Relaxed structures from a DFT study of the reaction N2(g) → N2* (addition to dangling bonds; one N atom bonds to each site) at an atom of a step's edge and the lower terrace's nearest (bare C and bare Si) on otherwise H-covered 4H-SiC(0001) with bilayer steps

They can include metastable forms and reference structures, such as a clean host or a free molecule. Learned potentials proposed many of the starting structures, and made any amorphous part.

A slab (C80H62N2Si80), relaxed in r2SCAN+rVV10 with the first 96 atoms held:
224
Lattice="12.2996 0 0 0 21.3035 0 0 0 22.5" pbc="T T F"
H 0 1.775 6
H 3.075 1.775 6
H 6.15 1.775 6
H 9.225 1.775 6
H 1.537 4.438 6
H 4.612 4.438 6
H 7.687 4.438 6
H 10.762 4.438 6
H 0 7.101 6
H 3.075 7.101 6
H 6.15 7.101 6
H 9.225 7.101 6
H 1.537 9.764 6
H 4.612 9.764 6
H 7.687 9.764 6
H 10.762 9.764 6
H 0 12.427 6
H 3.075 12.427 6
H 6.15 12.427 6
H 9.225 12.427 6
H 1.537 15.09 6
H 4.612 15.09 6
H 7.687 15.09 6
H 10.762 15.09 6
H 0 17.753 6
H 3.075 17.753 6
H 6.15 17.753 6
H 9.225 17.753 6
H 1.537 20.416 6
H 4.612 20.416 6
H 7.687 20.416 6
H 10.762 20.416 6
C 0 1.775 7.08
C 3.075 1.775 7.08
C 6.15 1.775 7.08
C 9.225 1.775 7.08
C 1.537 4.438 7.08
C 4.612 4.438 7.08
C 7.687 4.438 7.08
C 10.762 4.438 7.08
C 0 7.101 7.08
C 3.075 7.101 7.08
C 6.15 7.101 7.08
C 9.225 7.101 7.08
C 1.537 9.764 7.08
C 4.612 9.764 7.08
C 7.687 9.764 7.08
C 10.762 9.764 7.08
C 0 12.427 7.08
C 3.075 12.427 7.08
C 6.15 12.427 7.08
C 9.225 12.427 7.08
C 1.537 15.09 7.08
C 4.612 15.09 7.08
C 7.687 15.09 7.08
C 10.762 15.09 7.08
C 0 17.753 7.08
C 3.075 17.753 7.08
C 6.15 17.753 7.08
C 9.225 17.753 7.08
C 1.537 20.416 7.08
C 4.612 20.416 7.08
C 7.687 20.416 7.08
C 10.762 20.416 7.08
Si 0 0 7.707
Si 3.075 0 7.707
Si 6.15 0 7.707
Si 9.225 0 7.707
Si 1.537 2.663 7.707
Si 4.612 2.663 7.707
Si 7.687 2.663 7.707
Si 10.762 2.663 7.707
Si 0 5.326 7.707
Si 3.075 5.326 7.707
Si 6.15 5.326 7.707
Si 9.225 5.326 7.707
Si 1.537 7.989 7.707
Si 4.612 7.989 7.707
Si 7.687 7.989 7.707
Si 10.762 7.989 7.707
Si 0 10.652 7.707
Si 3.075 10.652 7.707
Si 6.15 10.652 7.707
Si 9.225 10.652 7.707
Si 1.537 13.315 7.707
Si 4.612 13.315 7.707
Si 7.687 13.315 7.707
Si 10.762 13.315 7.707
Si 0 15.978 7.707
Si 3.075 15.978 7.707
Si 6.15 15.978 7.707
Si 9.225 15.978 7.707
Si 1.537 18.641 7.707
Si 4.612 18.641 7.707
Si 7.687 18.641 7.707
Si 10.762 18.641 7.707
C 0 0.007 9.546
C 3.075 0.008 9.546
C 6.15 0.008 9.546
C 9.225 0.007 9.546
C 1.537 2.651 9.578
C 4.612 2.652 9.579
C 7.687 2.651 9.579
C 10.762 2.65 9.578
C -0.001 5.298 9.601
C 3.074 5.299 9.603
C 6.15 5.299 9.603
C 9.224 5.298 9.601
C 1.536 7.968 9.604
C 4.613 7.963 9.596
C 7.687 7.97 9.604
C 10.762 7.969 9.603
C 0 10.645 9.609
C 3.071 10.633 9.601
C 6.151 10.647 9.606
C 9.224 10.645 9.608
C 1.537 13.32 9.605
C 4.619 13.322 9.601
C 7.688 13.321 9.595
C 10.763 13.321 9.595
C 0.001 15.994 9.6
C 3.076 15.994 9.601
C 6.15 15.995 9.6
C 9.225 15.995 9.6
C 1.538 18.677 9.65
C 4.613 18.677 9.65
C 7.687 18.677 9.649
C 10.762 18.677 9.649
Si 0 1.758 10.172
Si 3.075 1.758 10.172
Si 6.149 1.758 10.172
Si 9.224 1.757 10.172
Si 1.537 4.402 10.231
Si 4.612 4.404 10.231
Si 7.687 4.402 10.231
Si 10.762 4.402 10.23
Si -0.001 7.067 10.234
Si 3.074 7.07 10.238
Si 6.15 7.069 10.238
Si 9.224 7.068 10.234
Si 1.534 9.742 10.247
Si 7.686 9.746 10.245
Si 10.761 9.745 10.244
Si 4.612 9.754 10.234
Si 3.083 12.414 10.192
Si 6.155 12.426 10.215
Si 9.225 12.429 10.206
Si 12.297 12.427 10.211
Si 1.539 15.103 10.219
Si 4.613 15.103 10.219
Si 7.688 15.1 10.214
Si 10.763 15.1 10.214
Si 0 17.772 10.245
Si 3.075 17.772 10.245
Si 6.15 17.772 10.245
Si 9.225 17.772 10.245
Si 1.538 20.498 10.258
Si 4.612 20.498 10.258
Si 7.687 20.498 10.258
Si 10.762 20.497 10.258
H 6.157 12.452 11.705
H 9.227 12.464 11.698
H 12.291 12.462 11.703
H 1.537 15.1 11.71
H 4.613 15.096 11.71
H 7.688 15.093 11.705
H 10.763 15.092 11.704
H 0 17.735 11.736
H 3.075 17.736 11.736
H 6.15 17.736 11.736
H 9.225 17.736 11.736
C -0.001 1.589 12.048
C 3.075 1.591 12.048
C 6.149 1.591 12.048
C 9.224 1.589 12.048
C 1.536 4.295 12.118
C 4.611 4.3 12.119
C 7.687 4.296 12.118
C 10.761 4.296 12.117
C 3.068 6.995 12.128
C 6.153 6.995 12.128
C 9.224 6.995 12.122
C 12.297 6.995 12.122
C 4.607 9.52 12.06
C 1.529 9.646 12.121
C 7.69 9.646 12.12
C 10.759 9.639 12.119
Si 1.537 0.522 12.347
Si 4.612 0.522 12.348
Si 7.686 0.522 12.347
Si 10.762 0.521 12.347
H 1.531 10.663 12.538
H 7.696 10.661 12.541
H 10.759 10.653 12.541
Si 3.074 3.367 12.72
Si 6.149 3.367 12.72
Si 9.224 3.365 12.72
Si 12.298 3.365 12.72
Si 1.532 6.087 12.738
Si 4.611 6.094 12.739
Si 7.69 6.087 12.738
Si 10.761 6.088 12.735
Si 3.064 8.791 12.759
Si 6.153 8.79 12.758
Si 9.223 8.773 12.751
Si 12.295 8.773 12.751
H 1.538 21.205 13.699
H 4.612 21.205 13.699
H 7.686 21.205 13.699
H 10.762 21.203 13.698
H 3.074 3.353 14.21
H 6.149 3.353 14.21
H 9.225 3.352 14.21
H 12.298 3.352 14.21
H 1.528 6.092 14.229
H 4.611 6.097 14.23
H 7.694 6.093 14.229
H 10.76 6.095 14.226
H 3.079 8.795 14.249
H 6.138 8.799 14.247
H 9.223 8.774 14.241
H 12.291 8.77 14.241
N 3.809 12.035 14.177
N 4.81 12.378 14.451

A slab (C80H62N2Si80), relaxed in r2SCAN+rVV10 with the first 96 atoms held:
224
Lattice="12.2996 0 0 0 21.3035 0 0 0 22.5" pbc="T T F"
H 0 1.775 6
H 3.075 1.775 6
H 6.15 1.775 6
H 9.225 1.775 6
H 1.537 4.438 6
H 4.612 4.438 6
H 7.687 4.438 6
H 10.762 4.438 6
H 0 7.101 6
H 3.075 7.101 6
H 6.15 7.101 6
H 9.225 7.101 6
H 1.537 9.764 6
H 4.612 9.764 6
H 7.687 9.764 6
H 10.762 9.764 6
H 0 12.427 6
H 3.075 12.427 6
H 6.15 12.427 6
H 9.225 12.427 6
H 1.537 15.09 6
H 4.612 15.09 6
H 7.687 15.09 6
H 10.762 15.09 6
H 0 17.753 6
H 3.075 17.753 6
H 6.15 17.753 6
H 9.225 17.753 6
H 1.537 20.416 6
H 4.612 20.416 6
H 7.687 20.416 6
H 10.762 20.416 6
C 0 1.775 7.08
C 3.075 1.775 7.08
C 6.15 1.775 7.08
C 9.225 1.775 7.08
C 1.537 4.438 7.08
C 4.612 4.438 7.08
C 7.687 4.438 7.08
C 10.762 4.438 7.08
C 0 7.101 7.08
C 3.075 7.101 7.08
C 6.15 7.101 7.08
C 9.225 7.101 7.08
C 1.537 9.764 7.08
C 4.612 9.764 7.08
C 7.687 9.764 7.08
C 10.762 9.764 7.08
C 0 12.427 7.08
C 3.075 12.427 7.08
C 6.15 12.427 7.08
C 9.225 12.427 7.08
C 1.537 15.09 7.08
C 4.612 15.09 7.08
C 7.687 15.09 7.08
C 10.762 15.09 7.08
C 0 17.753 7.08
C 3.075 17.753 7.08
C 6.15 17.753 7.08
C 9.225 17.753 7.08
C 1.537 20.416 7.08
C 4.612 20.416 7.08
C 7.687 20.416 7.08
C 10.762 20.416 7.08
Si 0 0 7.707
Si 3.075 0 7.707
Si 6.15 0 7.707
Si 9.225 0 7.707
Si 1.537 2.663 7.707
Si 4.612 2.663 7.707
Si 7.687 2.663 7.707
Si 10.762 2.663 7.707
Si 0 5.326 7.707
Si 3.075 5.326 7.707
Si 6.15 5.326 7.707
Si 9.225 5.326 7.707
Si 1.537 7.989 7.707
Si 4.612 7.989 7.707
Si 7.687 7.989 7.707
Si 10.762 7.989 7.707
Si 0 10.652 7.707
Si 3.075 10.652 7.707
Si 6.15 10.652 7.707
Si 9.225 10.652 7.707
Si 1.537 13.315 7.707
Si 4.612 13.315 7.707
Si 7.687 13.315 7.707
Si 10.762 13.315 7.707
Si 0 15.978 7.707
Si 3.075 15.978 7.707
Si 6.15 15.978 7.707
Si 9.225 15.978 7.707
Si 1.537 18.641 7.707
Si 4.612 18.641 7.707
Si 7.687 18.641 7.707
Si 10.762 18.641 7.707
C 3.074 0.012 9.547
C 6.148 0.013 9.547
C 9.223 0.011 9.548
C 12.298 0.011 9.547
C 1.534 2.655 9.579
C 4.609 2.659 9.579
C 7.683 2.659 9.58
C 10.758 2.655 9.578
C 3.068 5.303 9.601
C 6.144 5.311 9.607
C 9.218 5.305 9.602
C 12.292 5.299 9.6
C 1.524 7.963 9.599
C 4.604 7.965 9.594
C 7.679 7.977 9.603
C 10.752 7.972 9.602
C 3.055 10.607 9.563
C 6.143 10.649 9.598
C 9.218 10.649 9.606
C 12.288 10.643 9.605
C 4.63 13.311 9.609
C 7.706 13.326 9.583
C 10.778 13.321 9.594
C 0.013 15.984 9.601
C 3.081 15.992 9.6
C 6.153 15.993 9.599
C 9.232 15.996 9.6
C 1.586 13.287 9.661
C 1.54 18.678 9.65
C 4.614 18.679 9.65
C 7.688 18.679 9.65
C 10.766 18.677 9.651
Si 3.072 1.764 10.173
Si 6.146 1.765 10.173
Si 9.22 1.764 10.173
Si 12.296 1.763 10.172
Si 1.531 4.407 10.23
Si 4.607 4.412 10.232
Si 7.679 4.413 10.233
Si 10.753 4.406 10.23
Si 3.064 7.072 10.229
Si 6.139 7.085 10.24
Si 9.213 7.075 10.234
Si 12.286 7.066 10.232
Si 1.515 9.736 10.229
Si 4.593 9.741 10.192
Si 10.748 9.747 10.242
Si 7.676 9.754 10.239
Si 3.149 12.335 10.221
Si 0.007 12.419 10.223
Si 6.183 12.432 10.206
Si 9.236 12.433 10.202
Si 1.555 15.094 10.236
Si 4.617 15.1 10.224
Si 7.694 15.102 10.212
Si 10.77 15.1 10.214
Si 0.005 17.768 10.245
Si 3.078 17.771 10.245
Si 6.151 17.771 10.245
Si 9.227 17.773 10.245
Si 1.536 20.501 10.26
Si 4.611 20.502 10.26
Si 7.685 20.502 10.26
Si 10.761 20.501 10.26
H 12.268 12.438 11.714
H 6.248 12.47 11.689
H 9.231 12.472 11.693
H 1.545 15.131 11.724
H 4.622 15.11 11.711
H 7.693 15.087 11.701
H 10.768 15.091 11.704
H 0.003 17.73 11.736
H 3.077 17.734 11.736
H 6.151 17.734 11.736
H 9.226 17.736 11.737
C 3.069 1.604 12.049
C 6.142 1.606 12.049
C 9.214 1.606 12.049
C 12.293 1.602 12.049
N 3.539 12.112 11.99
C 1.527 4.311 12.118
C 4.601 4.322 12.12
C 7.666 4.329 12.123
C 10.747 4.308 12.117
C 3.056 7.022 12.115
C 9.199 7.015 12.122
C 12.275 7 12.119
C 6.107 7.074 12.133
C 1.49 9.647 12.104
C 10.729 9.647 12.118
C 7.652 9.681 12.115
C 4.511 9.798 12.05
Si 1.532 0.534 12.35
Si 4.607 0.535 12.35
Si 7.679 0.535 12.35
Si 10.753 0.537 12.35
H 1.469 10.658 12.529
H 7.692 10.706 12.511
H 10.741 10.663 12.536
N 4.134 11.243 12.642
Si 3.066 3.383 12.72
Si 6.136 3.386 12.722
Si 9.206 3.387 12.721
Si 12.287 3.379 12.72
Si 1.518 6.106 12.733
Si 4.592 6.122 12.738
Si 7.651 6.136 12.74
Si 10.737 6.1 12.735
Si 3.033 8.806 12.73
Si 9.184 8.793 12.75
Si 12.264 8.775 12.744
Si 6.066 8.902 12.744
H 1.533 21.219 13.702
H 4.607 21.219 13.701
H 7.679 21.22 13.702
H 10.753 21.222 13.702
H 3.065 3.367 14.21
H 6.135 3.367 14.211
H 9.208 3.371 14.211
H 12.288 3.366 14.21
H 1.525 6.117 14.224
H 4.583 6.121 14.228
H 7.655 6.135 14.23
H 10.738 6.108 14.226
H 3.089 8.831 14.216
H 9.183 8.794 14.24
H 12.278 8.781 14.234
H 6.032 8.919 14.231

A slab (C80H62N2Si80), relaxed in r2SCAN+rVV10 with the first 96 atoms held:
224
Lattice="12.2996 0 0 0 21.3035 0 0 0 22.5" pbc="T T F"
H 0 1.775 6
H 3.075 1.775 6
H 6.15 1.775 6
H 9.225 1.775 6
H 1.537 4.438 6
H 4.612 4.438 6
H 7.687 4.438 6
H 10.762 4.438 6
H 0 7.101 6
H 3.075 7.101 6
H 6.15 7.101 6
H 9.225 7.101 6
H 1.537 9.764 6
H 4.612 9.764 6
H 7.687 9.764 6
H 10.762 9.764 6
H 0 12.427 6
H 3.075 12.427 6
H 6.15 12.427 6
H 9.225 12.427 6
H 1.537 15.09 6
H 4.612 15.09 6
H 7.687 15.09 6
H 10.762 15.09 6
H 0 17.753 6
H 3.075 17.753 6
H 6.15 17.753 6
H 9.225 17.753 6
H 1.537 20.416 6
H 4.612 20.416 6
H 7.687 20.416 6
H 10.762 20.416 6
C 0 1.775 7.08
C 3.075 1.775 7.08
C 6.15 1.775 7.08
C 9.225 1.775 7.08
C 1.537 4.438 7.08
C 4.612 4.438 7.08
C 7.687 4.438 7.08
C 10.762 4.438 7.08
C 0 7.101 7.08
C 3.075 7.101 7.08
C 6.15 7.101 7.08
C 9.225 7.101 7.08
C 1.537 9.764 7.08
C 4.612 9.764 7.08
C 7.687 9.764 7.08
C 10.762 9.764 7.08
C 0 12.427 7.08
C 3.075 12.427 7.08
C 6.15 12.427 7.08
C 9.225 12.427 7.08
C 1.537 15.09 7.08
C 4.612 15.09 7.08
C 7.687 15.09 7.08
C 10.762 15.09 7.08
C 0 17.753 7.08
C 3.075 17.753 7.08
C 6.15 17.753 7.08
C 9.225 17.753 7.08
C 1.537 20.416 7.08
C 4.612 20.416 7.08
C 7.687 20.416 7.08
C 10.762 20.416 7.08
Si 0 0 7.707
Si 3.075 0 7.707
Si 6.15 0 7.707
Si 9.225 0 7.707
Si 1.537 2.663 7.707
Si 4.612 2.663 7.707
Si 7.687 2.663 7.707
Si 10.762 2.663 7.707
Si 0 5.326 7.707
Si 3.075 5.326 7.707
Si 6.15 5.326 7.707
Si 9.225 5.326 7.707
Si 1.537 7.989 7.707
Si 4.612 7.989 7.707
Si 7.687 7.989 7.707
Si 10.762 7.989 7.707
Si 0 10.652 7.707
Si 3.075 10.652 7.707
Si 6.15 10.652 7.707
Si 9.225 10.652 7.707
Si 1.537 13.315 7.707
Si 4.612 13.315 7.707
Si 7.687 13.315 7.707
Si 10.762 13.315 7.707
Si 0 15.978 7.707
Si 3.075 15.978 7.707
Si 6.15 15.978 7.707
Si 9.225 15.978 7.707
Si 1.537 18.641 7.707
Si 4.612 18.641 7.707
Si 7.687 18.641 7.707
Si 10.762 18.641 7.707
C -0.001 0.007 9.546
C 3.074 0.007 9.546
C 6.149 0.008 9.546
C 9.224 0.007 9.546
C 1.536 2.65 9.578
C 4.611 2.653 9.578
C 7.685 2.653 9.579
C 10.76 2.651 9.578
C 3.071 5.299 9.6
C 6.147 5.303 9.602
C 9.222 5.3 9.601
C 12.296 5.298 9.6
C 1.533 7.969 9.601
C 4.608 7.966 9.589
C 7.683 7.972 9.602
C 10.758 7.969 9.601
C 3.068 10.634 9.605
C 6.147 10.644 9.602
C 9.222 10.647 9.606
C 12.294 10.645 9.606
C 1.551 13.314 9.625
C 4.621 13.32 9.607
C 7.693 13.324 9.589
C 10.769 13.322 9.595
C 0.004 15.991 9.601
C 3.078 15.995 9.601
C 6.152 15.993 9.6
C 9.227 15.995 9.6
C 1.538 18.677 9.649
C 4.613 18.678 9.649
C 7.688 18.677 9.649
C 10.763 18.676 9.649
Si 3.092 12.402 10.102
Si 3.074 1.76 10.172
Si 6.148 1.761 10.173
Si 9.222 1.76 10.173
Si 12.298 1.759 10.172
Si 1.535 4.403 10.231
Si 4.61 4.407 10.232
Si 7.682 4.407 10.233
Si 10.758 4.403 10.23
Si 3.074 7.069 10.238
Si 6.141 7.076 10.242
Si 9.217 7.069 10.236
Si 12.294 7.065 10.235
Si 1.521 9.736 10.248
Si 7.682 9.745 10.246
Si 10.753 9.741 10.247
Si 6.173 12.416 10.208
Si 9.228 12.426 10.204
Si 12.292 12.417 10.214
Si 1.543 15.112 10.225
Si 4.616 15.111 10.219
Si 7.691 15.1 10.214
Si 10.764 15.101 10.215
Si 0.001 17.774 10.245
Si 3.076 17.777 10.245
Si 6.151 17.775 10.245
Si 9.225 17.773 10.245
Si 4.616 9.733 10.266
Si 1.537 20.501 10.26
Si 4.612 20.502 10.26
Si 7.686 20.501 10.26
Si 10.761 20.5 10.26
H 6.195 12.476 11.694
H 9.227 12.471 11.695
H 12.295 12.457 11.706
H 1.541 15.109 11.714
H 4.617 15.098 11.708
H 7.688 15.089 11.704
H 10.766 15.092 11.706
H 0.002 17.731 11.736
H 3.076 17.733 11.736
H 6.149 17.732 11.736
H 9.225 17.734 11.736
C 3.072 1.593 12.048
C 6.146 1.595 12.048
C 9.22 1.593 12.048
C 12.296 1.591 12.048
N 3.33 12.365 11.957
C 1.53 4.296 12.117
C 4.607 4.305 12.118
C 7.679 4.306 12.119
C 10.754 4.297 12.117
C 3.059 6.999 12.121
C 6.136 7.026 12.129
C 9.213 7 12.121
C 12.287 6.989 12.119
C 1.513 9.634 12.115
C 10.748 9.636 12.12
C 4.571 9.663 12.084
C 7.673 9.657 12.117
Si 1.535 0.527 12.349
Si 4.61 0.528 12.349
Si 7.683 0.527 12.349
Si 10.758 0.526 12.349
H 1.472 10.641 12.548
H 10.755 10.65 12.544
H 7.695 10.677 12.526
Si 3.071 3.374 12.719
Si 6.143 3.376 12.72
Si 9.215 3.373 12.72
Si 12.293 3.369 12.719
Si 1.53 6.091 12.734
Si 4.603 6.108 12.735
Si 7.667 6.108 12.737
Si 10.748 6.09 12.734
Si 3.086 8.803 12.736
Si 9.201 8.778 12.75
Si 12.284 8.761 12.748
Si 6.091 8.852 12.747
N 3.882 11.732 12.74
H 1.535 21.205 13.698
H 4.61 21.206 13.698
H 7.683 21.206 13.699
H 10.758 21.205 13.699
H 3.07 3.355 14.209
H 6.143 3.355 14.21
H 9.217 3.355 14.21
H 12.292 3.353 14.209
H 1.523 6.094 14.225
H 4.598 6.101 14.226
H 7.679 6.105 14.228
H 10.75 6.096 14.225
H 3.068 8.789 14.227
H 6.114 8.825 14.237
H 9.208 8.781 14.24
H 12.287 8.768 14.238

A slab (C80H62N2Si80), relaxed in r2SCAN+rVV10 with the first 96 atoms held:
224
Lattice="12.2996 0 0 0 21.3035 0 0 0 22.5" pbc="T T F"
H 0 1.775 6
H 3.075 1.775 6
H 6.15 1.775 6
H 9.225 1.775 6
H 1.537 4.438 6
H 4.612 4.438 6
H 7.687 4.438 6
H 10.762 4.438 6
H 0 7.101 6
H 3.075 7.101 6
H 6.15 7.101 6
H 9.225 7.101 6
H 1.537 9.764 6
H 4.612 9.764 6
H 7.687 9.764 6
H 10.762 9.764 6
H 0 12.427 6
H 3.075 12.427 6
H 6.15 12.427 6
H 9.225 12.427 6
H 1.537 15.09 6
H 4.612 15.09 6
H 7.687 15.09 6
H 10.762 15.09 6
H 0 17.753 6
H 3.075 17.753 6
H 6.15 17.753 6
H 9.225 17.753 6
H 1.537 20.416 6
H 4.612 20.416 6
H 7.687 20.416 6
H 10.762 20.416 6
C 0 1.775 7.08
C 3.075 1.775 7.08
C 6.15 1.775 7.08
C 9.225 1.775 7.08
C 1.537 4.438 7.08
C 4.612 4.438 7.08
C 7.687 4.438 7.08
C 10.762 4.438 7.08
C 0 7.101 7.08
C 3.075 7.101 7.08
C 6.15 7.101 7.08
C 9.225 7.101 7.08
C 1.537 9.764 7.08
C 4.612 9.764 7.08
C 7.687 9.764 7.08
C 10.762 9.764 7.08
C 0 12.427 7.08
C 3.075 12.427 7.08
C 6.15 12.427 7.08
C 9.225 12.427 7.08
C 1.537 15.09 7.08
C 4.612 15.09 7.08
C 7.687 15.09 7.08
C 10.762 15.09 7.08
C 0 17.753 7.08
C 3.075 17.753 7.08
C 6.15 17.753 7.08
C 9.225 17.753 7.08
C 1.537 20.416 7.08
C 4.612 20.416 7.08
C 7.687 20.416 7.08
C 10.762 20.416 7.08
Si 0 0 7.707
Si 3.075 0 7.707
Si 6.15 0 7.707
Si 9.225 0 7.707
Si 1.537 2.663 7.707
Si 4.612 2.663 7.707
Si 7.687 2.663 7.707
Si 10.762 2.663 7.707
Si 0 5.326 7.707
Si 3.075 5.326 7.707
Si 6.15 5.326 7.707
Si 9.225 5.326 7.707
Si 1.537 7.989 7.707
Si 4.612 7.989 7.707
Si 7.687 7.989 7.707
Si 10.762 7.989 7.707
Si 0 10.652 7.707
Si 3.075 10.652 7.707
Si 6.15 10.652 7.707
Si 9.225 10.652 7.707
Si 1.537 13.315 7.707
Si 4.612 13.315 7.707
Si 7.687 13.315 7.707
Si 10.762 13.315 7.707
Si 0 15.978 7.707
Si 3.075 15.978 7.707
Si 6.15 15.978 7.707
Si 9.225 15.978 7.707
Si 1.537 18.641 7.707
Si 4.612 18.641 7.707
Si 7.687 18.641 7.707
Si 10.762 18.641 7.707
C -0.001 0.007 9.546
C 3.075 0.007 9.546
C 6.149 0.008 9.546
C 9.224 0.007 9.546
C 1.536 2.651 9.578
C 4.611 2.653 9.578
C 7.686 2.652 9.578
C 10.761 2.651 9.578
C 3.072 5.302 9.6
C 6.148 5.302 9.6
C 9.223 5.3 9.6
C 12.298 5.299 9.599
C 1.535 7.972 9.6
C 4.609 7.971 9.583
C 7.685 7.972 9.6
C 10.76 7.97 9.601
C 3.069 10.635 9.607
C 6.149 10.646 9.602
C 9.224 10.647 9.605
C 12.294 10.646 9.606
C 1.547 13.317 9.629
C 4.619 13.319 9.617
C 7.69 13.323 9.591
C 10.767 13.323 9.595
C 0.003 15.991 9.601
C 3.077 15.996 9.601
C 6.151 15.992 9.6
C 9.226 15.994 9.6
C 1.538 18.677 9.649
C 4.613 18.677 9.649
C 7.687 18.676 9.649
C 10.763 18.676 9.649
Si 3.092 12.394 10.036
Si -0.001 1.761 10.173
Si 3.074 1.762 10.173
Si 6.148 1.762 10.173
Si 9.223 1.761 10.173
Si 1.538 4.406 10.232
Si 4.611 4.409 10.232
Si 7.683 4.408 10.233
Si 10.759 4.405 10.231
Si 3.081 7.075 10.242
Si 6.14 7.077 10.242
Si 9.218 7.069 10.236
Si 12.297 7.067 10.236
Si 7.682 9.743 10.248
Si 10.753 9.739 10.248
Si 6.174 12.406 10.222
Si 9.225 12.424 10.204
Si 12.284 12.413 10.214
Si 1.541 15.118 10.221
Si 4.616 15.117 10.216
Si 7.691 15.098 10.215
Si 10.761 15.101 10.216
Si 0 17.777 10.245
Si 3.076 17.782 10.245
Si 6.151 17.776 10.245
Si 9.225 17.774 10.245
Si 1.521 9.734 10.252
Si 4.622 9.737 10.299
Si 1.537 20.504 10.261
Si 4.612 20.504 10.261
Si 7.686 20.502 10.261
Si 10.762 20.502 10.261
H 6.181 12.49 11.707
H 9.229 12.473 11.695
H 12.296 12.464 11.705
H 1.542 15.104 11.712
H 4.612 15.1 11.707
H 7.686 15.091 11.705
H 10.767 15.092 11.706
H 0.002 17.729 11.736
H 3.075 17.729 11.736
H 6.148 17.729 11.736
H 9.225 17.733 11.737
C 3.073 1.594 12.048
C 6.147 1.595 12.048
C 9.222 1.593 12.048
C 12.297 1.592 12.048
N 3.237 12.43 12.025
C 1.533 4.299 12.117
C 4.608 4.306 12.117
C 7.682 4.304 12.118
C 10.757 4.298 12.117
C 3.062 7.008 12.123
C 6.143 7.02 12.124
C 9.217 6.999 12.12
C 12.291 6.992 12.119
C 1.52 9.641 12.115
C 10.753 9.636 12.119
C 4.587 9.677 12.094
C 7.678 9.654 12.115
Si 10.759 0.528 12.35
Si 1.536 0.53 12.35
Si 4.611 0.53 12.35
Si 7.684 0.529 12.35
H 1.476 10.649 12.547
H 7.694 10.673 12.527
H 10.755 10.65 12.544
Si 3.073 3.377 12.719
Si 6.144 3.378 12.719
Si 9.218 3.374 12.72
Si 12.297 3.373 12.72
Si 1.539 6.099 12.735
Si 4.606 6.114 12.733
Si 7.669 6.108 12.735
Si 10.753 6.093 12.734
Si 3.113 8.831 12.735
Si 9.203 8.777 12.749
Si 12.292 8.765 12.748
Si 6.084 8.853 12.739
N 3.127 12.945 12.999
H 1.536 21.205 13.698
H 4.611 21.205 13.698
H 7.684 21.205 13.698
H 10.759 21.204 13.698
H 3.072 3.354 14.209
H 6.145 3.355 14.209
H 9.221 3.354 14.21
H 12.294 3.353 14.209
H 1.524 6.095 14.226
H 4.605 6.1 14.224
H 7.684 6.101 14.226
H 10.755 6.097 14.225
H 3.061 8.791 14.227
H 6.13 8.802 14.23
H 9.215 8.78 14.239
H 12.294 8.775 14.238
